Relaxed structures: Sn(100) on MgO(110) (rock salt structure)

The metal film is strained to fit the substrate, and the learned potential PET-MAD placed it. DFT then relaxed the substrate's upper half and the film's two nearest planes, with the rest of the film rigid.

The strained film alone (32 Sn atoms), relaxed in r2SCAN+rVV10:
32
Lattice="5.9329 0 0 0 12.5857 0 0 0 29.8963" pbc="T T F"
Sn 5.87 1.683 15.454
Sn 2.902 2.479 15.458
Sn 0.001 4.808 15.476
Sn 2.981 5.639 15.46
Sn 0.014 7.999 15.471
Sn 2.987 8.772 15.476
Sn 0.026 11.136 15.476
Sn 2.97 11.92 15.491
Sn 5.925 1.73 18.389
Sn 2.958 2.493 18.396
Sn 5.924 4.882 18.421
Sn 2.957 5.63 18.394
Sn 5.926 8.03 18.404
Sn 2.96 8.782 18.414
Sn 5.924 11.172 18.405
Sn 2.957 11.935 18.433
Sn 2.96 0.137 21.363
Sn 5.926 0.924 21.363
Sn 2.96 3.283 21.363
Sn 5.926 4.07 21.363
Sn 2.96 6.43 21.363
Sn 5.926 7.216 21.363
Sn 2.96 9.576 21.363
Sn 5.926 10.363 21.363
Sn 5.926 1.71 24.296
Sn 2.96 2.497 24.296
Sn 5.926 4.857 24.296
Sn 2.96 5.643 24.296
Sn 5.926 8.003 24.296
Sn 2.96 8.79 24.296
Sn 5.926 11.149 24.296
Sn 2.96 11.936 24.296

The substrate's slab alone (36 Mg and 36 O atoms), relaxed in r2SCAN+rVV10:
72
Lattice="5.9329 0 0 0 12.5857 0 0 0 29.8963" pbc="T T F"
O 2.964 2.1 5.5
O 5.93 2.1 5.5
O 2.964 6.295 5.5
O 5.93 6.295 5.5
O 2.964 10.49 5.5
O 5.93 10.49 5.5
Mg 2.964 0 5.569
Mg 5.93 0 5.569
Mg 2.964 4.195 5.569
Mg 5.93 4.195 5.569
Mg 2.964 8.39 5.569
Mg 5.93 8.39 5.569
O 1.481 0 6.916
O 4.448 0 6.916
Mg 1.482 2.097 6.87
Mg 4.449 2.097 6.87
O 1.481 4.196 6.916
O 4.448 4.196 6.916
Mg 1.482 6.293 6.87
Mg 4.449 6.293 6.87
O 1.481 8.391 6.916
O 4.448 8.391 6.916
Mg 1.482 10.488 6.87
Mg 4.449 10.488 6.87
Mg 0 0 8.44
Mg 2.966 0 8.44
O 0 2.098 8.44
O 2.966 2.098 8.44
Mg 0 4.195 8.44
Mg 2.966 4.195 8.44
O 0 6.293 8.44
O 2.966 6.293 8.44
Mg 0 8.39 8.44
Mg 2.966 8.39 8.44
O 0 10.488 8.44
O 2.966 10.488 8.44
O 1.482 0 9.888
O 4.449 0 9.888
Mg 1.482 2.098 9.87
Mg 4.449 2.098 9.87
O 1.482 4.195 9.888
O 4.449 4.195 9.888
Mg 1.482 6.293 9.87
Mg 4.449 6.293 9.87
O 1.482 8.39 9.888
O 4.449 8.39 9.888
Mg 1.482 10.488 9.87
Mg 4.449 10.488 9.87
O 2.965 2.098 11.402
O 5.931 2.098 11.402
O 2.965 6.293 11.402
O 5.931 6.293 11.402
O 2.965 10.488 11.402
O 5.931 10.488 11.402
Mg 2.965 0 11.456
Mg 5.931 0 11.456
Mg 2.965 4.195 11.456
Mg 5.931 4.195 11.456
Mg 2.965 8.39 11.456
Mg 5.931 8.39 11.456
Mg 1.481 2.098 12.739
Mg 4.448 2.098 12.739
Mg 1.481 6.293 12.739
Mg 4.448 6.293 12.739
Mg 1.481 10.488 12.739
Mg 4.448 10.488 12.739
O 1.481 0 12.82
O 4.448 0 12.82
O 1.481 4.195 12.82
O 4.448 4.195 12.82
O 1.481 8.39 12.82
O 4.448 8.39 12.82

The strained film alone (32 Sn atoms), relaxed in r2SCAN+rVV10:
32
Lattice="5.9329 0 0 0 12.5857 0 0 0 29.8963" pbc="T T F"
Sn 3.132 0.467 14.944
Sn 3.132 3.613 14.944
Sn 3.132 6.76 14.944
Sn 3.132 9.906 14.944
Sn 0.166 0.312 14.957
Sn 0.166 3.459 14.957
Sn 0.166 6.605 14.957
Sn 0.166 9.751 14.957
Sn 0.167 1.798 17.666
Sn 3.133 2.143 17.659
Sn 0.167 4.945 17.666
Sn 3.133 5.29 17.659
Sn 0.167 8.091 17.666
Sn 3.133 8.436 17.659
Sn 0.167 11.237 17.666
Sn 3.133 11.583 17.659
Sn 0.168 0.778 20.618
Sn 3.134 3.137 20.618
Sn 0.168 3.924 20.618
Sn 3.134 6.284 20.618
Sn 0.168 7.07 20.618
Sn 3.134 9.43 20.618
Sn 0.168 10.217 20.618
Sn 3.134 12.577 20.618
Sn 0.168 1.564 23.551
Sn 3.135 2.351 23.551
Sn 0.168 4.711 23.551
Sn 3.135 5.497 23.551
Sn 0.168 7.857 23.551
Sn 3.135 8.644 23.551
Sn 0.168 11.003 23.551
Sn 3.135 11.79 23.551
